Relaxed structures: I4/mcm CoSn2(101) on R-3c LaAlO3(11-20)

3 cells of CoSn2(101) on 2 of LaAlO3(11-20), with [11-1] along [1-10-1]; the film is strained by +5.0% and −1.8% in the plane and −1.7% along its normal. The learned potential PET-MAD placed the film on the substrate, for up to three pairs of terminations. DFT then relaxed up to 6 Å on each side of the interface, with the rest of the substrate held and the rest of the film rigid, and the same atoms of each slab alone.

The interface (28 Al, 18 Co, 28 La, 84 O and 36 Sn atoms), relaxed in r2SCAN+rVV10:
194
Lattice="5.3394 0 0 -0.0407 15.1165 0 0 0 44.8" pbc="T T F"
O 3.661 0.018 7.156
O 1.663 3.761 7.153
O 3.64 7.576 7.156
O 1.642 11.319 7.153
La 2.662 1.891 8.121
O -0.013 5.671 8.06
La 2.653 5.672 8.079
La 2.642 9.449 8.121
O -0.034 13.23 8.06
La 2.632 13.231 8.079
O -0.005 1.888 8.184
Al 0.2 3.797 8.246
Al 5.107 7.542 8.247
O -0.025 9.446 8.184
Al 0.18 11.356 8.246
Al 5.086 15.1 8.247
O 3.891 3.825 9.256
O 1.415 7.513 9.265
O 3.871 11.383 9.256
O 1.394 15.071 9.265
O 1.177 3.83 9.756
O 4.129 7.504 9.756
O 1.157 11.388 9.756
O 4.109 15.062 9.756
O 2.667 1.89 10.74
O 2.646 9.448 10.74
Al 2.667 0.007 10.844
La -0.005 1.89 10.847
Al 2.662 3.771 10.843
Al 2.647 7.565 10.844
La -0.025 9.449 10.847
Al 2.641 11.329 10.843
La -0.015 5.671 10.867
O 2.654 5.668 10.935
La -0.035 13.229 10.867
O 2.633 13.226 10.935
O 1.22 0.08 12.06
O 4.11 3.7 12.058
O 1.199 7.638 12.06
O 4.09 11.258 12.058
O 3.873 0.086 12.325
O 1.455 3.691 12.326
O 3.853 7.644 12.325
O 1.435 11.249 12.326
O -0.015 5.669 13.37
O -0.036 13.227 13.37
Al 0 0 13.521
La 2.665 1.89 13.521
Al -0.01 3.779 13.521
La 2.654 5.669 13.521
Al -0.02 7.558 13.521
La 2.644 9.448 13.521
Al -0.031 11.337 13.521
La 2.634 13.227 13.521
O -0.005 1.89 13.671
O -0.025 9.448 13.671
O 3.919 3.885 14.783
O 1.39 7.452 14.783
O 3.899 11.444 14.783
O 1.37 15.01 14.783
O 1.249 3.885 14.933
O 4.06 7.452 14.933
O 1.229 11.444 14.933
O 4.039 15.01 14.933
O 2.665 1.89 16.045
O 2.644 9.448 16.045
Al 2.67 0 16.196
La -0.005 1.89 16.196
Al 2.659 3.779 16.196
La -0.015 5.669 16.196
Al 2.649 7.558 16.196
La -0.025 9.448 16.196
Al 2.639 11.337 16.196
La -0.036 13.227 16.196
O 2.654 5.669 16.346
O 2.634 13.227 16.346
O 1.26 0.106 17.458
O 4.07 3.673 17.458
O 1.239 7.665 17.458
O 4.049 11.231 17.458
O 3.929 0.106 17.608
O 1.4 3.673 17.608
O 3.909 7.665 17.608
O 1.38 11.231 17.608
O -0.015 5.669 18.72
O -0.036 13.227 18.72
Al 0 0 18.87
La 2.665 1.89 18.87
Al -0.01 3.779 18.87
La 2.654 5.669 18.87
Al -0.02 7.558 18.87
La 2.644 9.448 18.87
Al -0.031 11.337 18.87
La 2.634 13.227 18.87
O -0.005 1.89 19.021
O -0.025 9.448 19.021
O 3.866 3.873 20.072
O 1.428 7.47 20.094
O 3.86 11.421 20.093
O 1.426 15.018 20.07
O 1.208 3.866 20.341
O 4.096 7.483 20.343
O 1.196 11.415 20.335
O 4.082 15.035 20.346
O 2.663 1.893 21.449
La 5.332 1.906 21.535
O 2.633 9.443 21.453
La 5.307 9.441 21.539
La 5.3 13.215 21.538
Al 2.667 3.787 21.554
La -0.013 5.665 21.56
Al 2.643 7.548 21.553
Al 2.642 11.343 21.553
Al 2.622 15.113 21.552
O 2.657 5.676 21.661
O 2.642 13.221 21.671
O 1.184 0.06 22.649
O 4.153 3.729 22.652
O 1.201 7.632 22.72
O 4.082 11.232 22.71
O 3.837 0.063 23.14
O 1.458 3.736 23.122
O 3.864 7.635 23.137
O 1.42 11.271 23.113
O 5.299 13.217 24.03
Al 0.118 0.016 24.087
O 5.296 5.68 24.118
O 0.003 1.883 24.237
Al 5.172 3.758 24.173
Al 0.129 7.564 24.178
La 2.606 9.449 24.249
Al 5.167 11.331 24.164
La 2.636 1.908 24.345
La 2.668 5.65 24.267
O -0.018 9.447 24.311
La 2.619 13.232 24.279
O 3.697 3.778 25.236
O 3.762 11.48 25.325
O 1.423 14.982 25.324
O 1.546 7.484 25.355
Sn 1.399 4.222 27.046
Sn 5.123 14.47 26.977
Co 1.999 7.034 27.23
Co 3.936 12.016 27.218
Sn 3.501 9.32 27.282
Sn 1.134 11.471 27.35
Sn 4.556 6.408 27.484
Co 0.285 1.884 27.64
Sn 2.892 1.405 27.739
Sn 2.669 13.734 28.845
Sn 0.905 8.732 28.889
Sn 4.457 3.719 28.984
Co 0.058 13.064 29.279
Co 1.853 3.145 29.417
Co 3.558 7.999 29.45
Sn 2.091 5.766 29.631
Sn 3.906 10.854 29.717
Sn 0.302 0.628 29.763
Sn 3.067 1.417 31.023
Sn 4.878 6.444 31.006
Sn 1.319 11.494 30.975
Co 5.126 9.16 31.324
Co 3.36 4.118 31.378
Co 1.538 14.163 31.35
Sn 4.154 13.541 31.638
Sn 0.623 3.476 31.693
Sn 2.372 8.501 31.69
Sn 0.488 0.801 33.056
Sn 2.255 5.84 33.056
Sn 4.021 10.879 33.056
Co 3.087 0.126 33.357
Co 4.854 5.164 33.357
Co 1.28 10.203 33.357
Sn 3.348 2.844 33.748
Sn 5.114 7.883 33.748
Sn 1.541 12.922 33.748
Sn 0.785 3.577 35.01
Sn 2.551 8.616 35.01
Sn 4.318 13.655 35.01
Co 4.598 1.189 35.324
Co 1.025 6.228 35.324
Co 2.791 11.267 35.324
Sn 1.973 0.52 35.793
Sn 3.739 5.559 35.793
Sn 0.166 10.597 35.793
Co 0.788 2.349 37.178
Sn 3.548 2.74 37.232
Co 2.554 7.387 37.178
Sn 5.314 7.779 37.232
Co 4.32 12.426 37.178
Sn 1.741 12.818 37.232
Sn 1.442 4.93 37.751
Sn 3.208 9.969 37.751
Sn 4.975 15.008 37.751

The strained slab of I4/mcm CoSn2(101) alone (18 Co and 36 Sn atoms), relaxed in r2SCAN+rVV10:
54
Lattice="5.3394 0 0 -0.0407 15.1165 0 0 0 24" pbc="T T F"
Sn 1.425 4.334 6.601
Sn 3.192 9.373 6.601
Sn 4.958 14.412 6.601
Sn 2.852 1.482 7.102
Co 0.282 1.886 7.128
Sn 4.618 6.521 7.102
Co 2.049 6.925 7.128
Sn 1.044 11.559 7.102
Co 3.815 11.963 7.128
Sn 4.468 3.701 8.527
Sn 0.894 8.74 8.527
Sn 2.66 13.778 8.527
Co 1.844 3.057 9.028
Co 3.61 8.096 9.028
Co 0.037 13.135 9.028
Sn 0.323 0.678 9.316
Sn 2.089 5.716 9.316
Sn 3.856 10.756 9.316
Sn 3.1 1.415 10.619
Sn 4.866 6.454 10.619
Sn 1.293 11.492 10.619
Co 3.354 4.117 10.975
Co 5.12 9.156 10.975
Co 1.547 14.195 10.975
Sn 0.615 3.468 11.293
Sn 2.382 8.507 11.293
Sn 4.148 13.546 11.293
Sn 0.493 0.801 12.674
Sn 2.259 5.84 12.674
Sn 4.026 10.879 12.674
Co 3.092 0.126 12.975
Co 4.858 5.165 12.975
Co 1.285 10.204 12.975
Sn 3.353 2.845 13.366
Sn 5.119 7.883 13.366
Sn 1.546 12.922 13.366
Sn 0.79 3.578 14.629
Sn 2.556 8.617 14.629
Sn 4.323 13.656 14.629
Co 4.603 1.19 14.943
Co 1.029 6.229 14.943
Co 2.796 11.267 14.943
Sn 1.978 0.52 15.412
Sn 3.744 5.559 15.412
Sn 0.171 10.598 15.412
Co 0.793 2.349 16.797
Co 2.559 7.388 16.797
Co 4.325 12.427 16.797
Sn 3.553 2.741 16.85
Sn -0.021 7.779 16.85
Sn 1.746 12.818 16.85
Sn 1.447 4.931 17.369
Sn 3.213 9.97 17.369
Sn 4.979 15.008 17.369

The interface (28 Al, 18 Co, 28 La, 84 O and 36 Sn atoms), relaxed in r2SCAN+rVV10:
194
Lattice="5.3394 0 0 -0.0407 15.1165 0 0 0 44.8" pbc="T T F"
O 1.657 0.021 7.083
O 1.631 3.772 7.127
O 1.637 7.579 7.083
O 1.61 11.33 7.127
O 5.159 5.679 7.929
O 5.139 13.237 7.929
La 2.603 1.896 8.07
O 5.227 1.883 8.096
La 2.596 5.682 8.051
O 5.207 9.441 8.096
La 2.583 9.454 8.07
La 2.575 13.24 8.051
Al 0.139 3.81 8.197
Al 0.149 7.535 8.174
Al 0.118 11.368 8.197
Al 0.129 15.093 8.174
O 3.912 3.824 9.279
O 3.891 11.382 9.279
O 3.961 7.517 9.358
O 3.941 15.075 9.358
O 1.243 7.45 9.599
O 1.223 15.008 9.599
O 1.189 3.871 9.668
O 1.169 11.429 9.668
O 2.647 1.891 10.67
O 2.627 9.449 10.67
Al 2.665 0.006 10.795
La 5.32 1.877 10.798
Al 2.667 3.773 10.794
La 5.282 5.689 10.822
Al 2.644 7.564 10.795
La 5.3 9.436 10.798
Al 2.647 11.331 10.794
La 5.261 13.247 10.822
O 2.71 5.666 10.913
O 2.69 13.225 10.913
O 4.091 3.672 12.037
O 4.071 11.23 12.037
O 1.333 0.093 12.148
O 3.996 0.099 12.142
O 1.313 7.651 12.148
O 3.975 7.658 12.142
O 1.436 3.693 12.257
O 1.416 11.251 12.257
O -0.015 5.669 13.321
O -0.036 13.227 13.321
Al 0 0 13.472
La 2.665 1.89 13.472
Al -0.01 3.779 13.472
La 2.654 5.669 13.472
Al -0.02 7.558 13.472
La 2.644 9.448 13.472
Al -0.031 11.337 13.472
La 2.634 13.227 13.472
O -0.005 1.89 13.622
O -0.025 9.448 13.622
O 3.919 3.885 14.734
O 1.39 7.452 14.734
O 3.899 11.444 14.734
O 1.37 15.01 14.734
O 1.249 3.885 14.885
O 4.06 7.452 14.885
O 1.229 11.444 14.885
O 4.039 15.01 14.885
O 2.665 1.89 15.996
O 2.644 9.448 15.996
Al 2.67 0 16.147
La -0.005 1.89 16.147
Al 2.659 3.779 16.147
La -0.015 5.669 16.147
Al 2.649 7.558 16.147
La -0.025 9.448 16.147
Al 2.639 11.337 16.147
La -0.036 13.227 16.147
O 2.654 5.669 16.297
O 2.634 13.227 16.297
O 1.26 0.106 17.409
O 4.07 3.673 17.409
O 1.239 7.665 17.409
O 4.049 11.231 17.409
O 3.929 0.106 17.559
O 1.4 3.673 17.559
O 3.909 7.665 17.559
O 1.38 11.231 17.559
O -0.015 5.669 18.671
O -0.036 13.227 18.671
Al 0 0 18.822
La 2.665 1.89 18.822
Al -0.01 3.779 18.822
La 2.654 5.669 18.822
Al -0.02 7.558 18.822
La 2.644 9.448 18.822
Al -0.031 11.337 18.822
La 2.634 13.227 18.822
O -0.005 1.89 18.972
O -0.025 9.448 18.972
O 1.421 7.452 20.049
O 1.418 14.993 20.027
O 1.317 3.902 20.155
O 3.989 3.866 20.169
O 3.955 11.415 20.16
O 1.282 11.454 20.175
O 4.086 7.488 20.274
O 4.074 15.032 20.29
O 2.655 1.892 21.342
O 2.629 9.452 21.378
Al 2.649 0.019 21.512
La 5.281 1.933 21.515
Al 2.637 3.768 21.512
La -0.012 5.655 21.473
Al 2.649 7.562 21.502
La 5.272 9.455 21.516
Al 2.618 11.335 21.498
La 5.295 13.215 21.457
O 2.702 5.672 21.617
O 2.68 13.229 21.634
O 1.131 0.039 22.595
O 1.233 3.74 22.715
O 1.191 7.605 22.655
O 1.257 11.309 22.77
O 3.904 3.675 22.991
O 3.847 7.684 23.041
O 3.898 11.211 22.97
O 3.788 0.131 23.095
Al 0.044 0.016 24.023
O 5.195 5.694 24.038
O 5.11 13.227 24.031
Al 0.096 3.792 24.128
La 2.643 5.654 24.142
Al 0.081 7.558 24.083
Al 0.047 11.335 24.13
La 2.585 13.163 24.145
O -0.014 9.438 24.204
O 5.309 1.894 24.272
La 2.548 9.477 24.3
La 2.584 1.923 24.498
O 1.544 7.489 25.246
O 1.389 14.984 25.169
O 1.505 3.924 25.28
O 1.408 11.402 25.343
Sn 3.379 4.047 27.063
Sn 4.432 8.959 27.113
Sn 1.79 14.387 27.196
Co 1.279 11.882 27.25
Sn 1.75 7.062 27.435
Sn 3.998 12.047 27.36
Co 2.986 1.524 27.642
Sn 0.348 2.009 27.639
Co 4.368 6.44 27.613
Sn 2.045 9.869 28.821
Sn 0.405 4.706 28.987
Sn 4.108 14.843 29.044
Co 4.817 10.39 29.323
Co 2.975 5.31 29.402
Co 1.36 0.41 29.522
Sn 1.027 12.769 29.697
Sn 2.815 2.71 29.837
Sn 4.508 7.718 29.797
Sn 1.777 7.017 31.031
Sn 3.591 12.028 31.006
Sn 0.053 1.99 31.102
Co 1.526 4.342 31.432
Co 3.297 9.363 31.378
Co 5.138 14.363 31.418
Sn 4.247 4.959 31.724
Sn 0.702 10.001 31.686
Sn 2.511 15.014 31.742
Sn 2.644 2.586 33.104
Sn 4.411 7.625 33.104
Sn 0.837 12.664 33.104
Co 0.045 3.261 33.404
Co 1.812 8.3 33.404
Co 3.578 13.339 33.404
Sn 5.124 0.543 33.796
Sn 1.551 5.582 33.796
Sn 3.317 10.62 33.796
Sn 4.114 4.848 35.058
Sn 0.54 9.887 35.058
Sn 2.307 14.926 35.058
Co 3.874 2.198 35.372
Co 0.301 7.237 35.372
Co 2.067 12.275 35.372
Sn 1.159 2.867 35.841
Sn 2.926 7.906 35.841
Sn 4.692 12.945 35.841
Co 2.345 1.038 37.226
Co 4.111 6.077 37.226
Co 0.538 11.116 37.226
Sn 4.924 0.647 37.279
Sn 1.351 5.686 37.279
Sn 3.117 10.724 37.279
Sn 3.457 3.495 37.798
Sn 5.223 8.534 37.798
Sn 1.65 13.573 37.798

The interface (28 Al, 18 Co, 28 La, 84 O and 36 Sn atoms), relaxed in r2SCAN+rVV10:
194
Lattice="5.3394 0 0 -0.0407 15.1165 0 0 0 44.8" pbc="T T F"
O 1.689 0.021 7.129
O 3.636 3.759 7.131
O 1.669 7.579 7.129
O 3.615 11.317 7.131
O -0.015 5.668 8.025
O -0.035 13.226 8.025
La 2.665 1.893 8.115
La 2.654 5.67 8.07
La 2.645 9.451 8.115
La 2.633 13.228 8.07
O -0.003 1.89 8.158
Al 5.11 3.799 8.219
Al 0.199 7.539 8.219
O -0.024 9.448 8.158
Al 5.09 11.357 8.219
Al 0.179 15.097 8.219
O 1.404 3.832 9.284
O 3.905 7.505 9.279
O 1.383 11.39 9.284
O 3.885 15.063 9.279
O 4.12 3.844 9.709
O 1.188 7.489 9.707
O 4.1 11.403 9.709
O 1.168 15.048 9.707
O 2.665 1.889 10.717
O 2.645 9.447 10.717
Al 2.655 0.007 10.833
La 5.334 1.892 10.839
Al 2.674 3.772 10.835
Al 2.634 7.566 10.833
La 5.313 9.45 10.839
Al 2.654 11.33 10.835
O 2.656 5.67 10.939
La 5.323 5.67 10.853
O 2.636 13.228 10.939
La 5.303 13.229 10.853
O 4.045 0.082 12.127
O 1.286 3.697 12.13
O 4.024 7.64 12.127
O 1.266 11.255 12.13
O 1.388 0.105 12.237
O 3.943 3.671 12.236
O 1.367 7.663 12.237
O 3.923 11.23 12.236
O -0.015 5.669 13.361
O -0.036 13.227 13.361
Al 0 0 13.512
La 2.665 1.89 13.512
Al -0.01 3.779 13.512
La 2.654 5.669 13.512
Al -0.02 7.558 13.512
La 2.644 9.448 13.512
Al -0.031 11.337 13.512
La 2.634 13.227 13.512
O -0.005 1.89 13.662
O -0.025 9.448 13.662
O 3.919 3.885 14.774
O 1.39 7.452 14.774
O 3.899 11.444 14.774
O 1.37 15.01 14.774
O 1.249 3.885 14.924
O 4.06 7.452 14.924
O 1.229 11.444 14.924
O 4.039 15.01 14.924
O 2.665 1.89 16.036
O 2.644 9.448 16.036
Al 2.67 0 16.187
La -0.005 1.89 16.187
Al 2.659 3.779 16.187
La -0.015 5.669 16.187
Al 2.649 7.558 16.187
La -0.025 9.448 16.187
Al 2.639 11.337 16.187
La -0.036 13.227 16.187
O 2.654 5.669 16.337
O 2.634 13.227 16.337
O 1.26 0.106 17.449
O 4.07 3.673 17.449
O 1.239 7.665 17.449
O 4.049 11.231 17.449
O 3.929 0.106 17.599
O 1.4 3.673 17.599
O 3.909 7.665 17.599
O 1.38 11.231 17.599
O -0.015 5.669 18.711
O -0.036 13.227 18.711
Al 0 0 18.861
La 2.665 1.89 18.861
Al -0.01 3.779 18.861
La 2.654 5.669 18.861
Al -0.02 7.558 18.861
La 2.644 9.448 18.861
Al -0.031 11.337 18.861
La 2.634 13.227 18.861
O -0.005 1.89 19.012
O -0.025 9.448 19.012
O 3.943 7.438 20.148
O 1.35 11.462 20.147
O 1.348 3.879 20.165
O 4.019 3.865 20.239
O 1.277 7.476 20.245
O 3.93 14.997 20.17
O 4.01 11.438 20.258
O 1.259 15.033 20.271
O 2.676 1.887 21.416
O 2.652 9.451 21.398
La 0.002 1.892 21.544
Al 2.634 3.771 21.532
La 5.318 5.676 21.503
Al 2.666 7.569 21.538
La 5.308 9.447 21.541
La -0.033 13.213 21.534
Al 2.704 -0.001 21.564
O 2.64 5.667 21.638
Al 2.609 11.339 21.553
O 2.617 13.234 21.713
O 4.12 0.091 22.74
O 1.242 3.693 22.734
O 4.09 7.631 22.689
O 1.162 11.222 22.681
O 3.886 3.721 23.064
O 1.426 7.634 23.085
O 3.855 11.264 23.103
O 1.488 0.129 23.162
O 5.319 5.676 24.038
O 0.011 13.241 24.046
Al 0.121 3.796 24.138
Al 5.157 7.555 24.122
Al 5.229 0.013 24.15
La 2.639 5.633 24.15
Al 0.125 11.322 24.163
O 5.288 1.93 24.255
O 5.301 9.415 24.311
La 2.661 13.218 24.287
La 2.717 1.904 24.389
La 2.64 9.489 24.39
O 1.567 11.384 25.247
O 1.482 3.922 25.339
O 3.753 7.412 25.29
O 3.876 15.06 25.407
Sn 0.692 1.694 27.11
Sn 2.487 7.068 27.089
Sn 4.119 11.814 27.065
Co 1.423 4.614 27.193
Co 4.442 14.578 27.273
Sn 3.934 4.021 27.384
Sn 1.711 13.984 27.557
Sn 0.135 9.042 27.651
Co 2.869 9.522 27.713
Sn 3.504 1.215 28.886
Sn 0.025 6.263 28.885
Sn 1.693 11.348 29.001
Co 2.739 5.587 29.32
Co 0.821 0.504 29.445
Co 4.437 10.729 29.451
Sn 1.226 3.306 29.607
Sn 4.637 13.371 29.668
Sn 2.939 8.283 29.849
Sn 3.975 3.984 30.975
Sn 0.345 9.035 31.047
Sn 2.095 14.068 31.027
Co 2.406 1.663 31.336
Co 4.204 6.656 31.383
Co 0.599 11.735 31.397
Sn 4.996 1.011 31.689
Sn 1.47 6.017 31.662
Sn 3.212 11.106 31.715
Sn 1.314 3.376 33.073
Sn 3.08 8.415 33.073
Sn 4.847 13.454 33.073
Co 3.913 2.701 33.374
Co 0.34 7.739 33.374
Co 2.107 12.778 33.374
Sn 2.408 0.381 33.765
Sn 4.174 5.419 33.765
Sn 0.601 10.458 33.765
Sn 5.184 1.114 35.028
Sn 1.611 6.153 35.028
Sn 3.378 11.191 35.028
Co 0.084 3.764 35.342
Co 1.851 8.803 35.342
Co 3.617 13.842 35.342
Sn 2.799 3.095 35.81
Sn 4.565 8.134 35.81
Sn 0.992 13.173 35.81
Sn 2.607 0.277 37.249
Co 1.614 4.924 37.195
Sn 4.374 5.315 37.249
Co 3.38 9.963 37.195
Sn 0.801 10.354 37.249
Co 5.146 15.001 37.195
Sn 0.502 2.466 37.768
Sn 2.268 7.505 37.768
Sn 4.035 12.544 37.768
